Relaxed crystal structures

ScTi3N5 (Cm), relaxed in r2SCAN:
{"group": "Cm", "cell": {"a": 10.152, "b": 3.977, "c": 7.005, "beta": 133.42}, "sites": [["Sc", "2a", 0.3965, 0, 0.1858], ["Ti", "2a", 0.2609, 0, 0.6554], ["Ti", "2a", 0.6063, 0, 0.7845], ["Ti", "2a", 0.748, 0, 0.3247], ["N", "2a", 0.1337, 0, 0.7758], ["N", "2a", 0.3271, 0, 0.4381], ["N", "2a", 0.8337, 0, 0.152], ["N", "2a", 0.6831, 0, 0.5517], ["N", "2a", 0.5033, 0, -0.0146]]}

ZrTi3N5 (Cm), relaxed in r2SCAN:
{"group": "Cm", "cell": {"a": 10.177, "b": 4.003, "c": 6.981, "beta": 132.68}, "sites": [["Zr", "2a", 0.3965, 0, 0.1858], ["Ti", "2a", 0.2563, 0, 0.6525], ["Ti", "2a", 0.5955, 0, 0.7817], ["Ti", "2a", 0.7416, 0, 0.3218], ["N", "2a", 0.1288, 0, 0.778], ["N", "2a", 0.3218, 0, 0.429], ["N", "2a", 0.839, 0, 0.1582], ["N", "2a", 0.6801, 0, 0.5522], ["N", "2a", 0.4992, 0, -0.0169]]}

Ti3N4 (I-43d), relaxed in r2SCAN:
{"group": "I-43d", "cell": {"a": 6.348}, "sites": [["Ti", "12a", 0.375, 0, 0.25], ["N", "16c", 0.0552, 0.0552, 0.0552]]}

Ti3N4 (P2/c), relaxed in r2SCAN:
{"group": "P2/c", "cell": {"a": 5.142, "b": 5.954, "c": 5.168, "beta": 110.21}, "sites": [["Ti", "2e", 0, 0.1383, 0.25], ["Ti", "2f", 0.5, 0.3874, 0.25], ["Ti", "2f", 0.5, 0.869, 0.25], ["N", "4g", 0.2514, 0.1122, 0.0115], ["N", "4g", 0.2803, 0.639, -0.0043]]}

Ti4N5 (P-1), relaxed in r2SCAN:
{"group": "P-1", "cell": {"a": 5.153, "b": 5.918, "c": 6.614, "alpha": 102.5, "beta": 81.96, "gamma": 73.56}, "sites": [["Ti", "1e", 0.5, 0.5, 0], ["Ti", "1d", 0.5, 0, 0], ["Ti", "2i", 0.2895, 0.9019, 0.4053], ["Ti", "2i", 0.7005, 0.6006, 0.5954], ["Ti", "2i", 0.0899, 0.2872, 0.8163], ["N", "2i", 0.7809, 0.1631, 0.8884], ["N", "2i", 0.585, 0.5638, 0.3092], ["N", "2i", 0.0073, 0.2549, 0.5158], ["N", "2i", 0.4119, 0.9543, 0.7003], ["N", "2i", 0.2108, 0.3539, 0.0974]]}

Ti4N5 (C2/m), relaxed in r2SCAN:
{"group": "C2/m", "cell": {"a": 9.867, "b": 2.963, "c": 14.939, "beta": 121.29}, "sites": [["Ti", "2a", 0, 0, 0], ["Ti", "2c", 0, 0, 0.5], ["Ti", "4i", 0.8188, 0, 0.1047], ["Ti", "4i", 0.3592, 0, 0.2853], ["Ti", "4i", 0.1735, 0, 0.388], ["N", "4i", 0.3983, 0, 0.0454], ["N", "4i", 0.2101, 0, 0.1403], ["N", "4i", 0.976, 0, 0.2587], ["N", "4i", 0.79, 0, 0.3543], ["N", "4i", 0.5948, 0, 0.4496]]}
